Relaxed structures from a DFT study of Se on Ru's site at the top of the slip by 1/3[-12-10] on (10-10) in Ru (P63/mmc)

They can include metastable forms and reference structures, such as a clean host or a free molecule. Learned potentials proposed many of the starting structures, and made any amorphous part.

A guest at one site (Ru143Se), relaxed in r2SCAN with the slip held:
144
Lattice="5.4086 -8.5252 0 5.4086 8.5252 0 0.2704 0 21.2724" pbc="T T T"
Ru 5.407 -5.329 0.716
Ru 2.704 -1.066 0.714
Ru 5.409 -1.065 0.715
Ru 8.113 -1.065 0.714
Ru 2.704 3.197 0.714
Ru 5.409 3.196 0.715
Ru 8.113 3.196 0.714
Ru 5.407 7.46 0.716
Ru 4.057 -3.197 1.495
Ru 6.76 -3.196 1.496
Ru 1.348 1.066 1.492
Ru 4.06 1.066 1.493
Ru 6.762 1.066 1.494
Ru 9.465 1.066 1.495
Ru 4.057 5.329 1.495
Ru 6.76 5.328 1.496
Ru 4.058 -5.327 3.049
Ru 6.761 -5.326 3.048
Ru 1.353 -1.068 3.048
Ru 4.056 -1.069 3.048
Ru 6.76 -1.066 3.049
Ru 9.466 -1.067 3.049
Ru 4.056 3.2 3.048
Ru 6.76 3.198 3.049
Ru 5.415 -7.46 3.847
Ru 2.704 -3.193 3.836
Ru 5.409 -3.197 3.83
Ru 8.113 -3.201 3.836
Ru 2.703 1.066 3.829
Ru 5.404 1.066 3.844
Ru 8.112 1.066 3.839
Ru 5.409 5.329 3.83
Ru 5.403 -5.322 5.4
Ru 2.704 -1.061 5.41
Ru 5.415 -1.073 5.399
Ru 8.112 -1.085 5.408
Ru 2.704 3.192 5.41
Ru 5.415 3.204 5.399
Ru 8.112 3.216 5.408
Ru 5.403 7.454 5.4
Ru 1.328 1.066 6.146
Ru 4.08 1.066 6.129
Ru 4.059 -3.197 6.206
Ru 6.76 -3.2 6.204
Ru 6.764 1.066 6.19
Ru 9.459 1.066 6.183
Ru 4.059 5.328 6.206
Ru 6.76 5.331 6.204
Ru 4.055 -5.329 7.678
Ru 6.765 -5.317 7.688
Ru 1.356 -1.077 7.688
Ru 4.056 -1.075 7.685
Ru 6.758 -1.071 7.674
Ru 9.464 -1.065 7.678
Ru 4.056 3.207 7.685
Ru 6.758 3.202 7.674
Se 2.727 1.066 8.473
Ru 8.108 1.066 8.54
Ru 5.31 -7.46 8.586
Ru 2.702 -3.2 8.576
Ru 5.41 -3.197 8.582
Ru 8.11 -3.193 8.576
Ru 5.491 1.066 8.61
Ru 5.41 5.328 8.582
Ru 4.33 -5.34 10.24
Ru 7.002 -5.213 10.242
Ru 1.593 -1.18 10.242
Ru 4.353 -1.13 10.249
Ru 7.031 -1.064 10.235
Ru 9.739 -1.054 10.24
Ru 7.031 3.195 10.235
Ru 4.353 3.261 10.249
Ru 2.956 1.066 10.999
Ru 5.702 -7.46 11.116
Ru 2.982 -3.216 11.139
Ru 5.672 -3.199 11.142
Ru 8.39 -3.178 11.139
Ru 5.68 1.066 11.132
Ru 8.378 1.066 11.121
Ru 5.672 5.331 11.142
Ru 5.678 -5.332 12.614
Ru 2.974 -1.068 12.577
Ru 5.681 -1.062 12.61
Ru 8.383 -1.059 12.603
Ru 2.974 3.199 12.577
Ru 5.681 3.194 12.61
Ru 8.383 3.19 12.603
Ru 5.678 7.463 12.614
Ru 4.322 -3.194 13.403
Ru 7.036 -3.201 13.401
Ru 1.631 1.066 13.373
Ru 4.317 1.066 13.36
Ru 7.034 1.066 13.396
Ru 9.735 1.066 13.386
Ru 4.322 5.325 13.403
Ru 7.036 5.332 13.401
Ru 4.325 -5.33 14.967
Ru 7.034 -5.33 14.962
Ru 1.625 -1.063 14.962
Ru 4.324 -1.061 14.96
Ru 7.033 -1.064 14.969
Ru 9.734 -1.064 14.967
Ru 4.324 3.193 14.96
Ru 7.033 3.195 14.969
Ru 5.683 -7.46 15.74
Ru 2.975 -3.194 15.75
Ru 5.679 -3.196 15.748
Ru 8.383 -3.2 15.75
Ru 2.973 1.066 15.741
Ru 5.675 1.066 15.74
Ru 8.385 1.066 15.746
Ru 5.679 5.327 15.748
Ru 5.679 -5.328 17.299
Ru 2.975 -1.064 17.301
Ru 5.679 -1.066 17.299
Ru 8.384 -1.065 17.302
Ru 2.975 3.196 17.301
Ru 5.679 3.197 17.299
Ru 8.384 3.197 17.302
Ru 5.679 7.459 17.299
Ru 4.327 -3.197 18.082
Ru 7.031 -3.197 18.082
Ru 1.622 1.066 18.078
Ru 4.328 1.066 18.08
Ru 7.03 1.066 18.08
Ru 9.737 1.066 18.081
Ru 4.327 5.328 18.082
Ru 7.031 5.328 18.082
Ru 4.328 -5.328 19.646
Ru 7.032 -5.328 19.645
Ru 1.623 -1.066 19.645
Ru 4.326 -1.066 19.645
Ru 7.03 -1.065 19.646
Ru 9.737 -1.066 19.646
Ru 4.326 3.197 19.645
Ru 7.03 3.197 19.646
Ru 5.682 -7.46 20.421
Ru 2.975 -3.197 20.421
Ru 5.679 -3.197 20.423
Ru 8.383 -3.197 20.421
Ru 2.974 1.066 20.42
Ru 5.676 1.066 20.422
Ru 8.383 1.066 20.418
Ru 5.679 5.328 20.423

A guest at one site (Ru143Se), relaxed in r2SCAN with the slip held:
144
Lattice="5.4086 -8.5252 0 5.4086 8.5252 0 0.2704 0 21.2724" pbc="T T T"
Ru 5.407 -5.328 0.71
Ru 2.706 -1.067 0.715
Ru 5.407 -1.064 0.714
Ru 8.114 -1.064 0.715
Ru 2.706 3.197 0.712
Ru 5.409 3.197 0.714
Ru 8.111 3.197 0.716
Ru 5.407 7.458 0.714
Ru 4.055 -3.199 1.496
Ru 6.761 -3.197 1.495
Ru 1.352 1.066 1.495
Ru 4.058 1.068 1.494
Ru 6.76 1.068 1.495
Ru 9.464 1.068 1.496
Ru 4.058 5.326 1.494
Ru 6.76 5.326 1.495
Ru 1.354 -1.067 3.047
Ru 4.057 -1.065 3.048
Ru 6.762 -1.065 3.047
Ru 9.466 -1.066 3.048
Ru 6.758 3.197 3.046
Ru 4.07 -5.328 3.065
Ru 6.76 -5.328 3.058
Ru 4.042 3.197 3.063
Ru 5.41 -7.466 3.828
Ru 2.705 -3.196 3.83
Ru 5.41 -3.191 3.828
Ru 8.112 -3.189 3.832
Ru 2.703 1.057 3.832
Ru 5.407 1.066 3.832
Ru 8.114 1.065 3.83
Ru 5.407 5.328 3.832
Ru 2.754 3.197 5.347
Ru 5.361 -5.328 5.36
Ru 2.707 -1.069 5.404
Ru 5.411 -1.069 5.396
Ru 8.115 -1.062 5.404
Ru 5.408 3.197 5.418
Ru 8.102 3.197 5.399
Ru 5.411 7.463 5.396
Ru 4.052 -3.201 6.195
Ru 6.766 -3.193 6.22
Ru 1.357 1.062 6.22
Ru 4.059 1.06 6.195
Ru 6.757 1.06 6.193
Ru 9.46 1.069 6.195
Ru 4.059 5.334 6.195
Ru 6.757 5.334 6.193
Ru 4.02 -5.328 7.686
Se 6.78 -5.328 7.684
Ru 1.344 -1.073 7.678
Ru 4.087 -1.081 7.66
Ru 6.753 -1.058 7.678
Ru 9.495 -1.05 7.66
Ru 4.021 3.197 7.694
Ru 6.769 3.197 7.666
Ru 5.371 -7.495 8.595
Ru 2.688 -3.174 8.562
Ru 5.371 -3.161 8.595
Ru 8.171 -3.039 8.594
Ru 2.762 0.907 8.594
Ru 8.096 1.042 8.562
Ru 5.405 1.085 8.564
Ru 5.405 5.309 8.564
Ru 4.329 -5.328 10.24
Ru 7.018 -5.328 10.193
Ru 1.621 -1.078 10.237
Ru 4.324 -1.07 10.226
Ru 7.029 -1.053 10.237
Ru 9.733 -1.062 10.226
Ru 4.348 3.197 10.245
Ru 7.031 3.197 10.231
Ru 5.678 -7.457 11.129
Ru 2.976 -3.2 11.122
Ru 5.678 -3.199 11.129
Ru 8.386 -3.203 11.123
Ru 2.977 1.072 11.123
Ru 5.677 1.072 11.124
Ru 8.385 1.069 11.122
Ru 5.677 5.322 11.124
Ru 5.682 -5.328 12.601
Ru 2.973 -1.065 12.595
Ru 5.68 -1.066 12.592
Ru 8.381 -1.066 12.595
Ru 2.971 3.197 12.576
Ru 5.684 3.197 12.606
Ru 8.381 3.197 12.599
Ru 5.68 7.459 12.592
Ru 4.327 -3.195 13.393
Ru 7.032 -3.196 13.395
Ru 1.624 1.065 13.395
Ru 4.325 1.065 13.391
Ru 7.032 1.064 13.393
Ru 9.736 1.064 13.393
Ru 4.325 5.329 13.391
Ru 7.032 5.33 13.393
Ru 4.329 -5.328 14.964
Ru 7.031 -5.328 14.963
Ru 1.622 -1.067 14.962
Ru 4.327 -1.065 14.964
Ru 7.031 -1.064 14.962
Ru 9.736 -1.066 14.964
Ru 4.323 3.197 14.962
Ru 7.034 3.197 14.961
Ru 5.68 -7.46 15.746
Ru 2.976 -3.197 15.747
Ru 5.68 -3.197 15.746
Ru 8.382 -3.198 15.746
Ru 2.974 1.066 15.746
Ru 5.678 1.067 15.747
Ru 8.384 1.065 15.747
Ru 5.678 5.327 15.747
Ru 5.679 -5.328 17.299
Ru 2.974 -1.066 17.3
Ru 5.679 -1.065 17.301
Ru 8.383 -1.066 17.3
Ru 2.976 3.197 17.299
Ru 5.678 3.197 17.302
Ru 8.383 3.197 17.302
Ru 5.679 7.459 17.301
Ru 4.326 -3.197 18.081
Ru 7.031 -3.196 18.08
Ru 1.623 1.065 18.08
Ru 4.327 1.066 18.081
Ru 7.031 1.066 18.078
Ru 9.735 1.066 18.081
Ru 4.327 5.328 18.081
Ru 7.031 5.328 18.078
Ru 4.331 -5.328 19.648
Ru 7.03 -5.328 19.647
Ru 1.623 -1.067 19.644
Ru 4.327 -1.066 19.646
Ru 7.031 -1.065 19.644
Ru 9.736 -1.065 19.646
Ru 4.323 3.197 19.647
Ru 7.031 3.197 19.642
Ru 5.68 -7.461 20.42
Ru 2.976 -3.197 20.422
Ru 5.68 -3.196 20.42
Ru 8.382 -3.196 20.421
Ru 2.973 1.065 20.421
Ru 5.678 1.066 20.422
Ru 8.385 1.066 20.422
Ru 5.678 5.328 20.422

A guest at one site (Ru143Se), relaxed in r2SCAN with the slip held:
144
Lattice="5.4086 -8.5252 0 5.4086 8.5252 0 0.2704 0 21.2724" pbc="T T T"
Ru 5.408 -5.326 0.712
Ru 2.704 -1.069 0.712
Ru 5.409 -1.064 0.709
Ru 8.113 -1.064 0.71
Ru 2.704 3.2 0.712
Ru 5.409 3.195 0.709
Ru 8.113 3.196 0.71
Ru 5.408 7.457 0.712
Ru 4.056 -3.196 1.49
Ru 6.76 -3.195 1.495
Ru 1.352 1.066 1.491
Ru 4.052 1.066 1.511
Ru 6.761 1.066 1.491
Ru 9.469 1.066 1.512
Ru 4.056 5.328 1.49
Ru 6.76 5.326 1.495
Ru 4.053 -5.325 3.04
Ru 6.761 -5.325 3.045
Ru 1.352 -1.069 3.045
Ru 4.06 -1.069 3.041
Ru 6.761 -1.066 3.048
Ru 9.462 -1.069 3.04
Ru 4.06 3.2 3.041
Ru 6.761 3.197 3.048
Ru 5.397 -7.46 3.796
Ru 2.706 -3.2 3.826
Ru 5.406 -3.194 3.825
Ru 8.115 -3.194 3.826
Ru 2.717 1.066 3.796
Ru 5.403 1.066 3.838
Ru 8.119 1.066 3.838
Ru 5.406 5.325 3.825
Ru 5.379 -5.288 5.395
Ru 2.736 -1.106 5.394
Ru 5.415 -1.079 5.404
Ru 8.105 -1.079 5.405
Ru 2.736 3.237 5.394
Ru 5.415 3.21 5.404
Ru 8.105 3.21 5.405
Ru 5.379 7.419 5.395
Se 1.352 1.066 6.132
Ru 4.055 -3.198 6.208
Ru 6.76 -3.221 6.204
Ru 4.122 1.066 6.208
Ru 6.762 1.066 6.197
Ru 9.403 1.066 6.207
Ru 4.055 5.329 6.208
Ru 6.76 5.352 6.204
Ru 6.762 -5.367 7.668
Ru 4.051 -5.332 7.682
Ru 4.06 -1.071 7.676
Ru 6.761 -1.082 7.676
Ru 9.46 -1.062 7.682
Ru 1.353 -1.027 7.668
Ru 4.06 3.203 7.676
Ru 6.761 3.213 7.676
Ru 5.394 -7.46 8.636
Ru 2.697 -3.183 8.564
Ru 5.404 -3.207 8.561
Ru 8.106 -3.211 8.564
Ru 2.732 1.066 8.637
Ru 5.435 1.066 8.574
Ru 8.097 1.066 8.57
Ru 5.404 5.338 8.561
Ru 4.328 -5.3 10.243
Ru 7.028 -5.35 10.234
Ru 4.327 -1.077 10.234
Ru 9.736 -1.094 10.243
Ru 1.62 -1.044 10.234
Ru 7.033 -1.049 10.232
Ru 4.327 3.209 10.234
Ru 7.033 3.18 10.232
Ru 5.659 -7.46 11.136
Ru 2.968 -3.196 11.122
Ru 5.689 -3.194 11.121
Ru 8.377 -3.198 11.122
Ru 2.987 1.066 11.127
Ru 5.669 1.066 11.127
Ru 8.394 1.066 11.122
Ru 5.689 5.325 11.121
Ru 5.677 -5.326 12.598
Ru 2.976 -1.066 12.598
Ru 5.679 -1.064 12.598
Ru 8.384 -1.066 12.599
Ru 2.976 3.197 12.598
Ru 5.679 3.196 12.598
Ru 8.384 3.197 12.599
Ru 5.677 7.457 12.598
Ru 4.328 -3.196 13.391
Ru 7.032 -3.196 13.394
Ru 1.622 1.066 13.389
Ru 4.329 1.066 13.403
Ru 7.032 1.066 13.389
Ru 9.731 1.066 13.402
Ru 4.328 5.328 13.391
Ru 7.032 5.328 13.394
Ru 4.326 -5.328 14.965
Ru 7.031 -5.328 14.963
Ru 1.623 -1.066 14.963
Ru 4.327 -1.066 14.965
Ru 7.031 -1.067 14.966
Ru 9.735 -1.066 14.965
Ru 4.327 3.198 14.965
Ru 7.031 3.198 14.966
Ru 5.68 -7.46 15.748
Ru 2.974 -3.196 15.746
Ru 5.68 -3.197 15.747
Ru 8.383 -3.198 15.746
Ru 2.974 1.066 15.748
Ru 5.679 1.066 15.748
Ru 8.383 1.066 15.749
Ru 5.68 5.329 15.747
Ru 5.678 -5.328 17.3
Ru 2.975 -1.066 17.3
Ru 5.679 -1.066 17.301
Ru 8.383 -1.066 17.299
Ru 2.975 3.197 17.3
Ru 5.679 3.197 17.301
Ru 8.383 3.198 17.299
Ru 5.678 7.459 17.3
Ru 4.327 -3.197 18.08
Ru 7.031 -3.198 18.078
Ru 1.622 1.066 18.081
Ru 4.327 1.066 18.08
Ru 7.031 1.066 18.079
Ru 9.735 1.066 18.08
Ru 4.327 5.328 18.08
Ru 7.031 5.329 18.078
Ru 4.328 -5.329 19.645
Ru 7.032 -5.329 19.645
Ru 1.623 -1.065 19.645
Ru 4.326 -1.064 19.645
Ru 7.031 -1.066 19.645
Ru 9.736 -1.065 19.645
Ru 4.326 3.196 19.645
Ru 7.031 3.197 19.645
Ru 5.679 -7.46 20.419
Ru 2.976 -3.197 20.418
Ru 5.678 -3.196 20.418
Ru 8.385 -3.196 20.418
Ru 2.975 1.066 20.419
Ru 5.679 1.066 20.419
Ru 8.383 1.066 20.42
Ru 5.678 5.328 20.418

A guest at one site (Ru143Se), relaxed in r2SCAN with the slip held:
144
Lattice="5.4086 -8.5252 0 5.4086 8.5252 0 0.2704 0 21.2724" pbc="T T T"
Ru 5.354 -5.328 0.702
Ru 2.704 -1.052 0.716
Ru 5.409 -1.066 0.709
Ru 8.113 -1.079 0.716
Se 2.704 3.197 0.728
Ru 5.463 3.197 0.701
Ru 8.113 3.197 0.721
Ru 5.409 7.46 0.709
Ru 4.051 -3.19 1.498
Ru 6.747 -3.169 1.506
Ru 1.338 1.038 1.506
Ru 4.07 1.038 1.505
Ru 6.766 1.059 1.498
Ru 9.46 1.059 1.498
Ru 6.766 5.335 1.498
Ru 4.07 5.356 1.505
Ru 4.057 -5.328 3.053
Ru 6.747 -5.328 3.095
Ru 1.353 -1.07 3.056
Ru 4.056 -1.07 3.056
Ru 6.761 -1.061 3.056
Ru 9.465 -1.061 3.056
Ru 4.069 3.197 3.094
Ru 6.76 3.197 3.053
Ru 5.405 -7.465 3.842
Ru 2.705 -3.19 3.835
Ru 5.405 -3.192 3.842
Ru 8.113 -3.196 3.835
Ru 2.704 1.065 3.835
Ru 5.412 1.061 3.842
Ru 8.113 1.058 3.835
Ru 5.412 5.333 3.842
Ru 5.414 -5.328 5.392
Ru 2.704 -1.065 5.406
Ru 5.408 -1.066 5.414
Ru 8.112 -1.067 5.406
Ru 2.705 3.197 5.414
Ru 5.403 3.197 5.391
Ru 8.113 3.197 5.405
Ru 5.408 7.46 5.414
Ru 4.056 -3.196 6.207
Ru 6.759 -3.196 6.206
Ru 1.351 1.065 6.206
Ru 4.058 1.064 6.206
Ru 6.761 1.065 6.207
Ru 9.465 1.064 6.207
Ru 4.058 5.329 6.206
Ru 6.761 5.329 6.207
Ru 4.057 -5.328 7.673
Ru 6.756 -5.328 7.678
Ru 1.354 -1.065 7.679
Ru 4.054 -1.065 7.679
Ru 6.762 -1.066 7.679
Ru 9.463 -1.066 7.679
Ru 4.061 3.197 7.676
Ru 6.761 3.197 7.673
Ru 5.408 -7.46 8.565
Ru 2.705 -3.199 8.566
Ru 5.408 -3.197 8.565
Ru 8.112 -3.205 8.565
Ru 2.704 1.073 8.565
Ru 5.41 1.067 8.566
Ru 8.113 1.067 8.566
Ru 5.41 5.327 8.566
Ru 4.328 -5.328 10.232
Ru 7.031 -5.328 10.232
Ru 1.622 -1.065 10.235
Ru 4.328 -1.066 10.234
Ru 7.03 -1.066 10.235
Ru 9.736 -1.065 10.234
Ru 4.327 3.197 10.231
Ru 7.029 3.197 10.233
Ru 5.678 -7.459 11.12
Ru 2.975 -3.197 11.119
Ru 5.678 -3.197 11.12
Ru 8.384 -3.198 11.12
Ru 2.975 1.066 11.12
Ru 5.679 1.066 11.121
Ru 8.383 1.066 11.119
Ru 5.679 5.328 11.121
Ru 5.68 -5.328 12.594
Ru 2.975 -1.066 12.593
Ru 5.679 -1.066 12.595
Ru 8.383 -1.066 12.593
Ru 2.975 3.197 12.597
Ru 5.678 3.197 12.596
Ru 8.383 3.197 12.591
Ru 5.679 7.46 12.595
Ru 4.327 -3.197 13.389
Ru 7.032 -3.195 13.387
Ru 1.623 1.064 13.387
Ru 4.326 1.064 13.388
Ru 7.031 1.065 13.389
Ru 9.735 1.065 13.389
Ru 4.326 5.33 13.388
Ru 7.031 5.329 13.389
Ru 4.327 -5.328 14.962
Ru 7.032 -5.328 14.957
Ru 1.622 -1.067 14.961
Ru 4.327 -1.067 14.961
Ru 7.031 -1.065 14.961
Ru 9.736 -1.064 14.961
Ru 4.326 3.197 14.957
Ru 7.032 3.197 14.96
Ru 5.678 -7.456 15.743
Ru 2.975 -3.199 15.742
Ru 5.678 -3.201 15.743
Ru 8.383 -3.197 15.743
Ru 2.975 1.066 15.743
Ru 5.681 1.069 15.743
Ru 8.383 1.067 15.742
Ru 5.681 5.324 15.743
Ru 5.688 -5.328 17.316
Ru 2.975 -1.068 17.293
Ru 5.679 -1.065 17.293
Ru 8.383 -1.063 17.293
Ru 2.974 3.197 17.299
Ru 5.67 3.197 17.316
Ru 8.383 3.197 17.287
Ru 5.679 7.459 17.293
Ru 4.327 -3.197 18.076
Ru 7.03 -3.189 18.074
Ru 1.621 1.058 18.074
Ru 4.328 1.058 18.073
Ru 7.031 1.065 18.076
Ru 9.735 1.066 18.076
Ru 4.328 5.336 18.073
Ru 7.031 5.328 18.076
Ru 4.326 -5.328 19.642
Ru 6.999 -5.328 19.612
Ru 1.618 -1.073 19.643
Ru 4.331 -1.072 19.642
Ru 7.026 -1.059 19.643
Ru 9.74 -1.059 19.642
Ru 4.36 3.197 19.61
Ru 7.032 3.197 19.642
Ru 5.678 -7.468 20.421
Ru 2.975 -3.192 20.421
Ru 5.678 -3.188 20.421
Ru 8.383 -3.164 20.405
Ru 2.975 1.033 20.405
Ru 5.68 1.057 20.42
Ru 8.383 1.06 20.421
Ru 5.68 5.337 20.42

A guest at one site (Ru143Se), relaxed in r2SCAN with the slip held:
144
Lattice="5.4086 -8.5252 0 5.4086 8.5252 0 0.2704 0 21.2724" pbc="T T T"
Ru 2.706 -1.069 0.72
Ru 5.407 -1.063 0.72
Ru 8.114 -1.063 0.72
Ru 5.406 3.197 0.717
Ru 8.116 3.197 0.717
Ru 5.407 7.457 0.72
Ru 5.39 -5.328 0.765
Ru 2.722 3.197 0.764
Ru 4.053 -3.192 1.505
Ru 6.761 -3.197 1.497
Ru 1.352 1.066 1.497
Ru 4.06 1.06 1.505
Ru 6.761 1.059 1.499
Ru 9.461 1.061 1.505
Ru 4.06 5.334 1.505
Ru 6.761 5.335 1.499
Ru 4.064 -5.328 3.035
Ru 4.048 3.197 3.034
Ru 6.761 -5.328 3.058
Ru 1.352 -1.063 3.051
Ru 4.057 -1.066 3.058
Ru 6.761 -1.068 3.051
Ru 9.465 -1.065 3.058
Ru 6.761 3.197 3.056
Ru 5.408 -7.463 3.838
Ru 2.704 -3.198 3.838
Ru 5.408 -3.194 3.838
Ru 8.114 -3.194 3.838
Ru 2.705 1.063 3.838
Ru 5.408 1.066 3.837
Ru 8.113 1.066 3.838
Ru 5.408 5.328 3.837
Ru 5.406 -5.328 5.412
Ru 2.706 -1.066 5.41
Ru 5.407 -1.065 5.41
Ru 8.114 -1.065 5.41
Ru 2.707 3.197 5.411
Ru 5.41 3.197 5.407
Ru 8.111 3.197 5.409
Ru 5.407 7.459 5.41
Ru 4.057 -3.197 6.204
Ru 6.761 -3.197 6.201
Ru 1.352 1.066 6.201
Ru 4.056 1.066 6.204
Ru 6.761 1.065 6.201
Ru 9.465 1.066 6.204
Ru 4.056 5.328 6.204
Ru 6.761 5.328 6.201
Ru 4.055 -5.328 7.678
Ru 6.761 -5.328 7.675
Ru 1.353 -1.064 7.678
Ru 4.057 -1.065 7.677
Ru 6.761 -1.068 7.678
Ru 9.465 -1.066 7.677
Ru 4.057 3.197 7.677
Ru 6.759 3.197 7.677
Ru 5.41 -7.46 8.564
Ru 2.704 -3.197 8.563
Ru 5.41 -3.197 8.564
Ru 8.111 -3.198 8.565
Ru 2.703 1.067 8.565
Ru 5.409 1.066 8.565
Ru 8.113 1.066 8.563
Ru 5.409 5.328 8.565
Ru 4.328 -5.328 10.234
Ru 7.032 -5.328 10.233
Ru 1.622 -1.067 10.23
Ru 4.327 -1.067 10.232
Ru 7.03 -1.064 10.23
Ru 9.735 -1.065 10.232
Ru 4.326 3.197 10.233
Ru 7.032 3.197 10.228
Ru 5.679 -7.461 11.119
Ru 2.975 -3.197 11.119
Ru 5.679 -3.196 11.119
Ru 8.383 -3.196 11.118
Ru 2.975 1.064 11.118
Ru 5.679 1.065 11.119
Ru 8.383 1.066 11.119
Ru 5.679 5.329 11.119
Ru 5.681 -5.328 12.59
Ru 2.975 -1.067 12.593
Ru 5.678 -1.065 12.594
Ru 8.384 -1.065 12.593
Ru 2.973 3.197 12.589
Ru 5.683 3.197 12.593
Ru 8.38 3.197 12.596
Ru 5.678 7.459 12.594
Ru 4.325 -3.2 13.387
Ru 7.031 -3.196 13.387
Ru 1.622 1.065 13.387
Ru 4.329 1.069 13.387
Ru 7.031 1.066 13.387
Ru 9.734 1.069 13.387
Ru 4.329 5.325 13.387
Ru 7.031 5.327 13.387
Ru 7.031 3.197 14.95
Ru 4.338 -5.328 14.977
Ru 7.031 -5.328 14.963
Ru 1.623 -1.069 14.957
Ru 4.326 -1.065 14.955
Ru 7.031 -1.062 14.957
Ru 9.735 -1.066 14.955
Ru 4.316 3.197 14.976
Ru 5.678 -7.468 15.739
Ru 2.975 -3.197 15.741
Ru 5.678 -3.188 15.739
Ru 8.384 -3.188 15.739
Ru 2.976 1.057 15.739
Ru 5.679 1.066 15.741
Ru 8.383 1.066 15.741
Ru 5.679 5.328 15.741
Ru 5.648 -5.328 17.264
Ru 2.98 -1.074 17.295
Ru 5.673 -1.057 17.295
Ru 8.389 -1.058 17.295
Ru 3.007 3.197 17.263
Ru 5.68 3.197 17.295
Ru 8.382 3.197 17.296
Ru 5.673 7.451 17.295
Ru 4.326 -3.188 18.08
Ru 7.031 -3.159 18.061
Ru 1.623 1.028 18.061
Ru 4.328 1.057 18.08
Ru 7.031 1.061 18.08
Ru 9.734 1.057 18.08
Ru 4.328 5.337 18.08
Ru 7.031 5.333 18.08
Ru 4.272 -5.328 19.635
Se 7.03 -5.328 19.635
Ru 1.623 -1.052 19.648
Ru 4.327 -1.065 19.64
Ru 7.031 -1.079 19.648
Ru 9.736 -1.066 19.64
Ru 4.383 3.197 19.634
Ru 7.031 3.197 19.651
Ru 5.666 -7.483 20.432
Ru 2.969 -3.189 20.422
Ru 5.666 -3.174 20.432
Ru 8.396 -3.173 20.431
Ru 2.988 1.042 20.431
Ru 5.685 1.058 20.423
Ru 8.378 1.058 20.422
Ru 5.685 5.336 20.423
